Relaxed surfaces of Ba3V4O13 (C2/c)

Miller indices refer to the conventional cell with roughly a = 16.1 Å, b = 8.9 Å, c = 10.2 Å, beta = 114.4°. A slab's termination, or an adsorbate's site, needn't be the most stable one. Unless it was free, the lattice is the bulk crystal's, which may come from another functional.

A (100) slab (12 Ba, 52 O and 16 V atoms), relaxed in r2SCAN:
80
Lattice="8.8784 0 0 0 10.2428 0 0 0 29.2451" pbc="T T F"
O 3.895 1.917 8.188
O 4.983 7.038 8.188
Ba 1.547 0.727 8.268
Ba 7.331 5.848 8.268
O 6.064 3.556 8.576
O 2.814 8.677 8.576
O 7.794 0.736 8.862
O 1.085 5.857 8.862
V 4.614 3.017 9.176
O 0.87 3.139 9.155
V 4.264 8.138 9.176
O 8.008 8.26 9.155
O 3.505 4.357 9.398
O 5.374 9.478 9.398
V 1.716 4.522 9.657
V 7.163 9.644 9.657
O 1.47 0.274 10.746
O 7.409 5.395 10.746
O 4.983 2.289 10.801
O 3.895 7.41 10.801
Ba 7.873 2.509 10.981
Ba 1.006 7.63 10.981
O 1.428 4.783 11.287
O 7.451 9.904 11.287
V 1.671 0.526 12.398
V 7.208 5.647 12.398
V 4.593 1.989 12.519
V 4.286 7.11 12.519
O 3.416 0.695 12.796
O 5.463 5.817 12.796
O 0.768 1.845 12.905
O 8.111 6.967 12.905
O 4 3.34 13.237
O 7.719 4.244 13.172
O 4.878 8.461 13.237
O 1.159 9.366 13.172
O 6.032 1.645 13.268
O 2.846 6.766 13.268
Ba 1.52 4.38 13.97
Ba 7.358 9.501 13.97
Ba 5.959 3.681 15.276
Ba 2.919 8.802 15.276
O 7.285 1.294 15.977
O 8.439 4.721 16.008
O 1.593 6.416 15.977
O 0.439 9.842 16.008
O 3.28 3.816 16.073
O 5.599 8.937 16.073
O 3.671 1.094 16.34
O 5.207 6.215 16.34
O 1.023 2.244 16.449
O 7.855 7.365 16.449
V 8.725 0.95 16.726
V 0.153 6.072 16.726
V 2.768 2.413 16.848
V 6.11 7.535 16.848
O 5.867 3.277 17.958
O 3.011 8.399 17.958
Ba 5.445 0.43 18.264
Ba 3.433 5.552 18.264
O 8.335 0.65 18.444
O 0.544 5.771 18.444
O 2.97 2.665 18.499
O 5.909 7.787 18.499
V 6.155 3.538 19.588
V 2.724 8.66 19.588
O 7.944 3.704 19.847
O 0.934 8.825 19.847
O 5.31 4.921 20.09
V 0.175 5.044 20.069
O 3.569 10.043 20.09
V 8.703 10.165 20.069
O 5.524 2.203 20.383
O 3.354 7.325 20.383
O 1.625 4.505 20.669
O 7.253 9.626 20.669
Ba 2.892 2.212 20.977
Ba 5.986 7.334 20.977
O 0.544 1.022 21.057
O 8.334 6.143 21.057

A (20-1) slab (12 Ba, 52 O and 16 V atoms), relaxed in r2SCAN with the first 38 atoms held:
80
Lattice="8.8784 0 0 4.4392 10.4134 0 0 0 31.2931" pbc="T T F"
O 4.011 0.557 12.442
O 11.709 7.769 12.812
O 7.654 1.471 12.883
V 4.234 6.928 13.04
O 8.026 7.241 12.96
V 7.165 3.021 13.329
Ba 1.521 0.917 13.571
O 5.387 2.922 13.659
O 3.754 5.388 13.821
Ba 9.767 5.388 13.821
O 5.387 7.854 13.984
Ba 10.399 9.859 14.071
V 7.165 7.755 14.314
V 4.234 3.848 14.603
O 8.026 3.535 14.682
O 2.83 3.007 14.831
O 7.654 9.306 14.759
O 12.889 10.219 15.201
O 7.471 6.726 15.601
O 10.285 7.642 15.692
O 4.868 4.149 16.092
O 1.609 0.947 16.462
O 10.103 5.063 16.534
O 5.292 0.42 16.611
V 0.205 0.106 16.69
V 10.591 6.613 16.98
Ba 7.357 4.509 17.222
O 3.491 6.514 17.309
O 5.125 8.98 17.472
Ba 7.99 8.98 17.472
O 7.931 1.033 17.634
Ba 2.918 3.037 17.722
V 6.152 0.934 17.964
O 9.731 7.127 18.333
V 4.644 7.441 18.253
O 5.664 2.484 18.41
O 6.048 6.599 18.481
O 9.307 3.398 18.851
O 4.347 2.972 7.698
O 0.628 0.374 8.732
V 4.604 3.443 9.195
O 6.053 4.268 9.265
O 9.23 4 9.444
O 5.549 8.172 9.409
O 3.21 4.455 9.771
V 5.856 9.793 9.794
O 7.685 10.022 9.921
Ba 11.879 7.739 10.102
Ba 7.894 1.898 10.17
O 4.946 1.95 10.213
Ba 7.325 6.187 10.417
V 10.453 4.357 10.517
O 10.363 9.875 10.85
V 4.508 0.37 10.867
O 10.1 5.946 11.063
O 5.103 10.138 11.27
O 4.845 6.56 11.56
O 1.478 3.284 11.817
O 7.479 4.077 12.072
O 10.278 10.292 19.221
O 2.961 0.671 19.476
O 4.034 7.808 19.733
O 3.775 4.23 20.023
O 7.657 8.422 20.23
V 8.81 3.585 20.426
O 7.394 4.493 20.444
V 7.304 10.011 20.776
Ba 10.431 8.181 20.876
O 8.371 2.005 21.08
Ba 5.424 2.057 21.123
Ba 5.878 6.629 21.191
O 10.071 4.346 21.372
V 3.023 4.575 21.499
O 5.668 9.913 21.522
O 8.527 10.368 21.849
O 3.329 6.196 21.884
O 11.704 10.1 22.028
V 8.713 0.512 22.098
O 3.812 3.581 22.561
O 8.97 0.983 23.595

A (10-1) slab (18 Ba, 78 O and 24 V atoms), relaxed in r2SCAN with the first 52 atoms held:
120
Lattice="8.8784 0 0 0 15.4735 0 0 0 30.9779" pbc="T T F"
O 1.225 0.6 12.813
O 7.471 2.507 12.776
O 3.215 8.337 12.813
O 5.846 10.244 12.776
Ba 1.521 5.991 12.905
Ba 2.918 13.727 12.905
Ba 5.96 7.525 13.159
Ba 7.357 15.261 13.159
O 1.407 3.271 13.289
O 7.654 5.178 13.251
O 3.032 11.008 13.289
O 5.664 12.915 13.251
V 1.713 1.757 13.938
V 2.726 9.493 13.938
O 4.011 5.776 14.072
O 0.429 13.512 14.072
O 3.491 1.514 14.182
O 0.948 9.251 14.182
O 6.048 1.036 15.256
O 7.269 8.773 15.256
O 0.852 1.572 15.374
O 3.587 9.308 15.374
V 4.644 1.885 15.452
O 5.125 3.612 15.489
Ba 7.99 3.612 15.489
V 4.644 5.338 15.526
V 8.673 9.622 15.452
Ba 5.327 11.348 15.489
O 8.193 11.348 15.489
V 8.673 13.075 15.526
O 0.852 5.652 15.604
O 3.587 13.388 15.604
O 6.048 6.187 15.722
O 7.269 13.924 15.722
O 3.491 5.709 16.796
O 0.948 13.446 16.796
O 4.011 1.448 16.906
O 0.429 9.184 16.906
V 1.713 5.467 17.04
V 2.726 13.203 17.04
O 7.654 2.045 17.727
O 1.407 3.952 17.689
O 5.664 9.782 17.727
O 3.032 11.689 17.689
Ba 7.357 7.435 17.819
Ba 5.96 15.172 17.819
Ba 1.521 1.232 18.073
Ba 2.918 8.969 18.073
O 7.471 4.716 18.202
O 1.225 6.623 18.165
O 5.846 12.453 18.202
O 3.215 14.36 18.165
O 6.202 6.868 8.03
O 7.116 14.605 8.03
O 7.871 1.872 8.516
O 5.447 9.609 8.516
Ba 6.886 4.436 8.594
Ba 6.431 12.172 8.594
V 7.092 0.452 9.049
O 4.411 3.959 8.956
V 6.225 8.189 9.049
O 0.028 11.695 8.956
O 5.347 0.841 9.348
O 7.97 8.577 9.348
O 1.581 7.626 10.303
O 2.858 15.363 10.303
O 7.839 0.071 10.512
O 5.479 7.808 10.512
Ba 0.895 1.907 10.576
V 4.133 3.971 10.581
Ba 3.544 9.644 10.576
V 0.306 11.708 10.581
V 4.225 0.702 10.689
V 0.214 8.439 10.689
O 8.403 4.187 10.776
O 4.914 11.923 10.776
O 2.911 4.984 10.935
O 1.529 12.721 10.935
O 3.6 2.347 11.093
O 0.839 10.083 11.093
O 5.723 4.388 11.309
O 7.595 12.125 11.309
O 8.422 7.712 12.015
O 4.896 15.449 12.015
V 7.321 4.027 12.076
V 5.997 11.764 12.076
V 7.321 3.196 18.902
V 5.997 10.933 18.902
O 4.896 7.248 18.963
O 8.422 14.985 18.963
O 5.723 2.835 19.669
O 7.595 10.572 19.669
O 3.6 4.876 19.885
O 0.839 12.613 19.885
O 2.911 2.239 20.043
O 1.529 9.976 20.043
O 8.403 3.037 20.202
O 4.914 10.773 20.202
V 4.225 6.521 20.289
V 0.214 14.258 20.289
V 4.133 3.252 20.397
Ba 0.895 5.316 20.402
V 0.306 10.989 20.397
Ba 3.544 13.053 20.402
O 7.839 7.152 20.466
O 5.479 14.889 20.466
O 2.858 7.334 20.675
O 1.581 15.07 20.675
O 5.347 6.383 21.63
O 7.97 14.119 21.63
V 7.092 6.771 21.929
V 6.225 14.508 21.929
O 4.411 3.265 22.022
O 0.028 11.001 22.022
Ba 6.886 2.788 22.384
Ba 6.431 10.524 22.384
O 7.871 5.351 22.462
O 5.447 13.088 22.462
O 6.202 0.355 22.948
O 7.116 8.092 22.948

A (11-1) slab (12 Ba, 52 O and 16 V atoms), relaxed in r2SCAN with the first 34 atoms held:
80
Lattice="9.1345 0 0 1.5241 11.2171 0 0 0 28.3823" pbc="T T F"
O 0.934 2.923 11.835
O 6.928 4.616 11.769
O 5.432 2.353 11.953
O 8.906 11.065 11.989
Ba 8.952 6.444 12.111
V 10.224 10.068 12.313
O 4.224 4.762 12.717
V 3.237 6.212 12.721
V 5.575 8.753 12.671
O 2.333 10.975 12.975
Ba 2.944 1.481 13.148
O 4.172 7.704 13.053
Ba 7.879 2.189 13.203
O 6.967 8.034 13.177
O 9.795 8.88 13.429
O 5.372 10.117 13.582
O 2.075 6.145 13.894
O 8.584 5.072 14.488
O 5.287 1.1 14.801
O 0.864 2.337 14.953
O 3.692 3.183 15.206
Ba 2.78 9.028 15.179
Ba 7.715 9.736 15.235
O 6.486 3.513 15.33
O 8.326 0.242 15.407
V 5.084 2.464 15.711
V 7.422 5.005 15.661
O 6.435 6.455 15.665
V 0.435 1.149 16.069
Ba 1.707 4.773 16.271
O 1.753 0.152 16.394
O 5.226 8.864 16.43
O 9.725 8.294 16.548
O 3.731 6.601 16.613
O 3.987 1.062 8.092
O 1.984 8.145 8.28
O 6.762 9.396 8.486
O 9.677 10.453 8.539
O 5.33 6.987 8.708
Ba 2.946 5.868 8.847
O 3.291 10.628 8.78
Ba 7.159 5.004 8.9
V 2.742 0.856 9.128
O 1.728 2.353 9.124
V 1.843 9.613 9.054
V 6.312 8.176 9.466
Ba 6.087 0.445 9.714
O 9.64 4.773 9.773
O 8.106 2.556 9.909
O 7.676 7.274 9.945
O 4.92 4.2 9.956
V 0.536 3.113 10.201
O 3.442 0.687 10.618
O 1.63 9.272 10.801
O 5.609 8.999 10.943
O 2.448 6.377 11.281
V 5.379 3.978 11.571
V 5.279 7.239 16.811
O 8.211 4.84 17.101
O 5.05 2.218 17.44
O 9.029 1.945 17.582
O 7.217 10.53 17.764
V 10.123 8.104 18.181
O 2.982 3.943 18.438
O 5.738 7.018 18.426
O 2.552 8.661 18.473
O 1.019 6.444 18.609
Ba 4.572 10.772 18.668
V 4.347 3.041 18.917
V 8.816 1.605 19.329
O 8.931 8.864 19.258
V 7.917 10.361 19.254
Ba 7.713 5.349 19.535
Ba 3.499 6.213 19.482
O 7.368 0.589 19.603
O 5.328 4.23 19.674
O 0.982 0.764 19.843
O 3.896 1.821 19.896
O 8.674 3.072 20.102
O 6.672 10.155 20.29

A (001) slab (12 Ba, 52 O and 16 V atoms), relaxed in r2SCAN with the first 56 atoms held:
80
Lattice="8.8784 0 0 -4.4392 7.9832 0 0 0 38.0095" pbc="T T F"
Ba -2.918 5.461 12.434
O 3.215 6.314 12.662
V 4.644 2.28 12.954
O 0.852 2.48 13.208
O 6.048 2.829 13.631
O -3.032 7.84 13.806
V 1.713 1.45 14.226
O 3.491 1.792 14.183
O 0.948 6.192 14.303
V 2.726 6.533 14.26
O 7.471 0.143 14.68
O -1.609 5.154 14.855
O 3.587 5.503 15.278
V -0.205 5.703 15.532
O 1.225 1.669 15.824
Ba 7.357 2.523 16.052
O 0.429 4.462 16.409
Ba -3.551 7.041 16.624
O -0.685 7.041 16.624
O 4.868 1.635 16.839
Ba 2.918 3.575 17.196
O 5.664 4.428 17.423
V 4.234 0.395 17.716
O 8.026 0.594 17.97
O 2.83 0.943 18.393
O 3.032 5.955 18.568
O 0.948 7.89 18.945
V 6.152 4.648 19.022
V 2.726 7.548 18.988
O -0.948 4.306 19.065
O -3.032 6.241 19.442
O 1.609 3.269 19.617
O 5.292 3.618 20.039
V 0.205 3.818 20.294
O 3.215 7.767 20.586
Ba 1.521 0.637 20.814
O -0.429 2.577 21.171
O 0.685 5.155 21.386
Ba 3.551 5.155 21.386
O -0.429 7.733 21.6
Ba 5.96 1.69 21.958
O 3.215 2.543 22.185
V 0.205 6.493 22.477
O -3.587 6.692 22.732
O 1.609 7.041 23.155
O 5.846 4.069 23.329
V -2.726 5.663 23.75
O -0.948 6.004 23.706
O 0.948 2.421 23.827
V 2.726 2.762 23.783
O 3.032 4.356 24.204
O 7.269 1.384 24.378
O 3.587 1.733 24.801
V -0.205 1.932 25.055
O -3.215 5.882 25.348
Ba 2.918 6.735 25.575
O 1.209 0.282 8.126
V 1.685 0.476 9.634
O 3.54 0.247 9.756
O 1.606 7.021 10.196
O 1.099 1.982 10.263
O -3.505 7.285 10.65
V 0.185 7.491 10.867
Ba 1.672 4.346 11.231
O -0.452 6.089 11.557
Ba 8.052 0.795 11.8
O 4.093 3.483 11.944
O 5.111 0.828 12.049
O -0.672 3.385 25.961
O 0.346 0.729 26.066
Ba 5.265 3.417 26.209
O 0.452 6.107 26.452
Ba -1.672 7.85 26.779
V -0.185 4.705 27.142
O 3.505 4.911 27.36
O 3.34 2.231 27.746
O -1.606 5.175 27.814
O 0.899 3.966 28.254
V 2.755 3.737 28.375
O 3.23 3.931 29.883

A (100) slab (18 Ba, 78 O and 24 V atoms), relaxed in r2SCAN with the first 44 atoms held:
120
Lattice="8.8784 0 0 0 10.2428 0 0 0 36.6677" pbc="T T F"
Ba 1.521 4.368 13.923
Ba 7.357 9.49 13.923
Ba 5.96 3.692 15.323
Ba 2.918 8.814 15.323
O 7.269 1.329 15.929
O 8.45 4.75 15.858
O 1.609 6.45 15.929
O 0.429 9.872 15.858
O 3.215 3.795 16.199
O 5.664 8.916 16.199
O 3.587 1.064 16.409
O 5.292 6.186 16.409
V 8.673 0.901 16.688
O 0.948 2.224 16.69
V 0.205 6.022 16.688
O 7.931 7.345 16.69
V 2.726 2.389 16.992
V 6.152 7.511 16.992
O 5.846 3.293 18.04
O 3.032 8.414 18.04
Ba 5.327 0.378 18.334
O 8.193 0.378 18.334
O 0.685 5.5 18.334
Ba 3.551 5.5 18.334
O 3.032 2.585 18.628
O 5.846 7.707 18.628
V 6.152 3.489 19.676
V 2.726 8.61 19.676
O 7.931 3.654 19.978
V 0.205 4.977 19.979
O 0.948 8.776 19.978
V 8.673 10.098 19.979
O 5.292 4.814 20.259
O 3.587 9.935 20.259
O 5.664 2.083 20.468
O 3.215 7.205 20.468
O 1.609 4.549 20.739
O 7.269 9.671 20.739
O 0.429 1.128 20.81
O 8.45 6.249 20.81
Ba 2.918 2.186 21.345
Ba 5.96 7.307 21.345
Ba 7.357 1.51 22.745
Ba 1.521 6.631 22.745
Ba 1.551 0.738 8.244
O 3.903 1.918 8.206
Ba 7.328 5.859 8.244
O 4.976 7.04 8.206
O 6.064 3.57 8.559
O 2.814 8.692 8.559
O 7.798 0.754 8.839
O 1.081 5.875 8.839
O 0.865 3.157 9.109
O 8.013 8.278 9.109
V 4.617 3.04 9.172
V 4.261 8.161 9.172
O 3.499 4.379 9.365
O 5.379 9.5 9.365
V 1.711 4.534 9.622
V 7.168 9.656 9.622
O 1.467 0.304 10.723
O 7.412 5.425 10.723
O 4.992 2.353 10.812
O 3.886 7.474 10.812
Ba 7.887 2.516 10.963
Ba 0.992 7.637 10.963
O 1.42 4.776 11.257
O 7.458 9.898 11.257
V 1.684 0.531 12.376
V 7.194 5.653 12.376
V 4.607 2.017 12.526
V 4.271 7.139 12.526
O 3.432 0.718 12.761
O 5.447 5.84 12.761
O 0.772 1.839 12.905
O 8.106 6.96 12.905
O 7.69 4.236 13.13
O 1.188 9.357 13.13
O 6.044 1.64 13.256
O 4.021 3.35 13.291
O 2.834 6.761 13.256
O 4.857 8.471 13.291
O 4.857 2.528 23.376
O 2.834 4.238 23.412
O 4.021 7.65 23.376
O 6.044 9.36 23.412
O 1.188 1.642 23.538
O 7.69 6.763 23.538
O 8.106 4.039 23.762
O 0.772 9.16 23.762
O 3.432 0.038 23.907
O 5.447 5.16 23.907
V 4.271 3.861 24.142
V 4.607 8.982 24.142
V 1.684 0.225 24.292
V 7.194 5.347 24.292
O 7.458 1.102 25.411
O 1.42 6.223 25.411
Ba 0.992 3.362 25.705
Ba 7.887 8.484 25.705
O 1.467 0.453 25.945
O 3.886 3.525 25.855
O 7.412 5.574 25.945
O 4.992 8.647 25.855
V 7.168 1.344 27.046
V 1.711 6.465 27.046
O 5.379 1.499 27.303
O 3.499 6.621 27.303
V 4.261 2.838 27.495
V 4.617 7.96 27.495
O 8.013 2.721 27.559
O 0.865 7.842 27.559
O 7.798 0.003 27.829
O 1.081 5.124 27.829
O 2.814 2.308 28.109
O 6.064 7.429 28.109
Ba 1.551 0.019 28.423
Ba 7.328 5.14 28.423
O 4.976 3.96 28.462
O 3.903 9.081 28.462
